Relaxed point defects in Pd4Sb5In3 (P-43m)

Each is one defect in a periodic cell, named by the atoms that it adds and removes. Nearby atoms may have rearranged, and its site needn't be the most stable one. Unless it was free, the lattice is the bulk crystal's, which may come from another functional.

One interstitial H atom (HIn12Pd16Sb20), relaxed in r2SCAN with the lattice free:
49
Lattice="6.5276 6.5276 -6.5111 -6.5276 6.5111 -6.5276 -6.5112 6.5275 6.5276" pbc="T T T"
Sb -3.262 9.755 -9.758
In -3.251 13.029 -9.782
Sb -0.012 13.005 -9.798
Pd 1.636 11.408 -8.143
Pd -1.609 14.653 -8.143
In -3.253 9.764 -6.526
Sb 0.016 9.769 -6.527
Sb -6.502 13.024 -6.527
Sb -3.247 13.033 -6.527
Sb -6.493 16.279 -6.518
Pd -5.03 7.987 -5.055
Pd 1.668 8.138 -4.903
Pd -1.596 11.421 -4.895
Pd -4.878 14.685 -4.903
H -4.052 8.965 -4.076
Sb -3.262 3.284 -3.287
In -3.253 6.516 -3.278
Sb 0.016 6.515 -3.272
Sb -9.733 9.755 -3.287
In -6.501 9.764 -3.278
In 0.119 9.761 -3.281
In -9.757 13.029 -3.276
Sb -6.502 13.033 -3.272
In -3.256 13.136 -3.281
In -6.499 16.293 -3.254
Sb -2.968 10.049 -2.993
Pd 1.671 11.386 -1.656
Pd -1.631 14.688 -1.656
Pd 1.636 4.899 -1.633
Pd -1.596 8.147 -1.62
Pd -4.87 11.421 -1.62
Pd -8.118 14.653 -1.633
Sb -0.062 12.955 -0.087
Sb -0.012 3.244 -0.037
In -3.251 3.26 -0.013
Sb -6.502 6.515 -0.018
Sb -3.247 6.515 -0.009
In -9.757 9.766 -0.013
Sb -6.502 9.769 -0.009
Sb -9.773 13.005 -0.037
Sb -6.504 13.042 0.001
Sb -3.249 13.052 0.01
In -3.256 9.761 0.095
Pd -1.609 4.899 1.611
Pd -4.878 8.138 1.643
Pd -8.118 11.408 1.611
Pd -1.631 11.386 1.646
Sb -6.493 6.524 3.237
In -6.499 9.788 3.252
